Relaxed structures: Fm-3m Au(100) on F-43m BAs(100)

5 cells of Au(100) on 4 of BAs(100), with [031] along [011]; the film is strained by +4.0% and +4.0% in the plane and −7.3% along its normal. The learned potential PET-MAD placed the film on the substrate, for up to three pairs of terminations. DFT then relaxed up to 6 Å on each side of the interface, with the rest of the substrate held and the rest of the film rigid, and the same atoms of each slab alone.

The interface (As40Au30B40), relaxed in r2SCAN+rVV10:
110
Lattice="6.7606 0 0 0 6.7606 0 0 0 50.4" pbc="T T F"
As 3.379 2.132 7.493
As 3.378 4.646 7.494
B 2.387 1.756 9.231
B 4.371 1.759 9.234
B 2.39 5.006 9.237
B 4.367 5.01 9.239
As 1.796 0.002 10.114
As 4.967 0.004 10.111
As 1.741 3.38 10.249
As 5.02 3.385 10.248
B 0 0.001 11.257
B 0 3.382 11.369
B 3.382 0.001 11.488
B 3.381 3.38 11.551
As 0.001 1.676 12.554
As 0.001 5.089 12.554
As 3.381 1.679 12.659
As 3.381 5.082 12.659
B 1.69 1.69 13.797
B 5.07 1.69 13.797
B 1.69 5.07 13.797
B 5.07 5.07 13.797
As 1.69 0 14.992
As 5.07 0 14.992
As 1.69 3.38 14.992
As 5.07 3.38 14.992
B 0 0 16.188
B 3.38 0 16.188
B 0 3.38 16.188
B 3.38 3.38 16.188
As 0 1.69 17.383
As 3.38 1.69 17.383
As 0 5.07 17.383
As 3.38 5.07 17.383
B 1.69 1.69 18.578
B 5.07 1.69 18.578
B 1.69 5.07 18.578
B 5.07 5.07 18.578
As 1.69 0 19.773
As 5.07 0 19.773
As 1.69 3.38 19.773
As 5.07 3.38 19.773
B 0 0 20.968
B 3.38 0 20.968
B 0 3.38 20.968
B 3.38 3.38 20.968
As 0 1.69 22.163
As 3.38 1.69 22.163
As 0 5.07 22.163
As 3.38 5.07 22.163
B 1.69 1.69 23.358
B 5.07 1.69 23.358
B 1.69 5.07 23.358
B 5.07 5.07 23.358
As 1.69 0 24.553
As 5.07 0 24.553
As 1.69 3.38 24.553
As 5.07 3.38 24.553
B 0 0 25.748
B 3.38 0 25.748
B 0 3.38 25.748
B 3.38 3.38 25.748
As 0.006 5.074 26.927
As 3.389 5.071 26.89
As 3.382 1.691 27.003
As 6.747 1.686 26.956
B 1.738 5.088 28.066
B 5.042 5.053 28.072
B 1.637 1.693 28.181
B 5.108 1.683 28.227
As 1.695 3.437 29.304
As 1.654 6.727 29.348
As 5.12 3.444 29.374
As 5.058 6.669 29.352
B 0.056 4.229 30.337
B 6.737 5.962 30.342
B 3.391 3.403 30.47
B 3.347 6.711 30.527
As 3.514 1.696 31.62
As 3.071 5.015 31.695
Au 6.48 6.527 32.438
Au 0.68 4.073 32.479
Au 1.668 1.601 33.148
Au 5.45 2.107 33.176
Au 4.565 4.727 33.575
Au 2.002 5.369 34.999
Au 4.412 0.185 35.113
Au 3.25 2.751 35.148
Au 6.43 3.792 35.228
Au 0.338 0.968 35.312
Au 4.054 4.683 37.001
Au 2.542 0.519 37.104
Au 6.683 5.803 37.145
Au 5.26 1.938 37.166
Au 1.404 3.186 37.186
Au 0.61 1.175 39.039
Au 3.314 2.527 39.039
Au 6.018 3.879 39.039
Au 1.962 5.232 39.039
Au 4.666 6.584 39.039
Au 2.638 0.497 40.971
Au 5.342 1.849 40.971
Au 1.285 3.201 40.971
Au 3.99 4.553 40.971
Au 6.694 5.906 40.971
Au 0.61 1.175 42.857
Au 3.314 2.527 42.857
Au 6.019 3.879 42.857
Au 1.962 5.231 42.857
Au 4.667 6.583 42.857

The strained slab of Fm-3m Au(100) alone (Au30), relaxed in r2SCAN+rVV10:
30
Lattice="6.7606 0 0 0 6.7606 0 0 0 23.04" pbc="T T F"
Au 2.645 0.496 6.79
Au 5.349 1.848 6.79
Au 1.293 3.2 6.79
Au 3.997 4.552 6.79
Au 6.701 5.904 6.79
Au 0.616 1.171 8.659
Au 3.32 2.524 8.659
Au 6.025 3.876 8.659
Au 1.968 5.228 8.659
Au 4.673 6.58 8.659
Au 2.644 0.495 10.574
Au 5.348 1.848 10.574
Au 1.292 3.2 10.574
Au 3.996 4.552 10.574
Au 6.7 5.904 10.574
Au 0.616 1.171 12.482
Au 3.32 2.523 12.482
Au 6.024 3.875 12.482
Au 1.968 5.228 12.482
Au 4.672 6.58 12.482
Au 2.643 0.493 14.415
Au 5.348 1.845 14.415
Au 1.291 3.197 14.415
Au 3.996 4.549 14.415
Au 6.7 5.902 14.415
Au 0.616 1.17 16.3
Au 3.321 2.523 16.3
Au 6.025 3.875 16.3
Au 1.968 5.227 16.3
Au 4.673 6.579 16.3

The interface (As40Au30B40), relaxed in r2SCAN+rVV10:
110
Lattice="6.7606 0 0 0 6.7606 0 0 0 48" pbc="T T F"
B 3.373 3.38 6.718
B 3.384 0 6.947
As 0.004 2.063 7.617
As 0.002 4.701 7.619
As 3.384 1.738 7.8
As 3.382 5.024 7.799
B 1.58 1.749 8.952
B 5.19 1.747 8.954
B 1.578 5.013 8.954
B 5.188 5.011 8.956
As 1.65 0.001 10.085
As 5.112 0 10.086
As 1.713 3.381 10.193
As 5.05 3.379 10.194
B 0 0 11.324
B 3.38 0 11.277
B 0.001 3.38 11.349
B 3.381 3.38 11.371
As 0 1.69 12.52
As 3.38 1.69 12.52
As 0 5.07 12.52
As 3.38 5.07 12.52
B 1.69 1.69 13.716
B 5.07 1.69 13.716
B 1.69 5.07 13.716
B 5.07 5.07 13.716
As 1.69 0 14.911
As 5.07 0 14.911
As 1.69 3.38 14.911
As 5.07 3.38 14.911
B 0 0 16.106
B 3.38 0 16.106
B 0 3.38 16.106
B 3.38 3.38 16.106
As 0 1.69 17.301
As 3.38 1.69 17.301
As 0 5.07 17.301
As 3.38 5.07 17.301
B 1.69 1.69 18.496
B 5.07 1.69 18.496
B 1.69 5.07 18.496
B 5.07 5.07 18.496
As 1.69 0 19.691
As 5.07 0 19.691
As 1.69 3.38 19.691
As 5.07 3.38 19.691
B 0 0 20.886
B 3.38 0 20.886
B 0 3.38 20.886
B 3.38 3.38 20.886
As 0 1.69 22.081
As 3.38 1.69 22.081
As 0 5.07 22.081
As 3.38 5.07 22.081
B 1.69 1.69 23.276
B 5.07 1.69 23.276
B 1.69 5.07 23.276
B 5.07 5.07 23.276
As 1.69 0 24.472
As 5.07 0 24.472
As 1.69 3.38 24.472
As 5.07 3.38 24.472
B 0.007 3.382 25.665
B 3.381 3.38 25.665
B 3.38 6.758 25.666
B 6.753 6.758 25.665
As 3.38 1.69 26.862
As 6.76 1.69 26.856
As 0 5.07 26.859
As 3.382 5.068 26.864
B 1.679 1.642 28.057
B 5.08 1.738 28.06
B 1.681 5.054 28.061
B 5.081 5.083 28.067
As 5.133 0.038 29.214
As 1.625 3.341 29.212
As 4.977 3.413 29.29
As 1.789 6.725 29.278
B 3.497 0.119 30.369
B 3.259 3.269 30.367
Au 0.157 6.752 31.136
Au 6.605 3.341 31.164
Au 3.37 1.696 31.719
Au 2.223 4.478 31.901
Au 4.527 5.712 31.94
Au 5.578 1.047 33.481
Au 1.243 2.405 33.529
Au 6.756 5.082 33.53
Au 4.243 3.559 33.672
Au 2.489 6.605 33.677
Au 3.383 1.701 35.523
Au 2.055 4.412 35.477
Au 4.705 5.778 35.454
Au 0.609 0.356 35.568
Au 6.136 3.068 35.563
Au 5.405 1.034 37.415
Au 1.349 2.386 37.415
Au 4.053 3.738 37.415
Au 6.757 5.09 37.415
Au 2.701 6.443 37.415
Au 0.672 0.356 39.347
Au 3.376 1.708 39.347
Au 6.081 3.06 39.347
Au 2.024 4.412 39.347
Au 4.729 5.764 39.347
Au 5.406 1.033 41.233
Au 1.349 2.386 41.233
Au 4.053 3.738 41.233
Au 6.758 5.09 41.233
Au 2.701 6.442 41.233
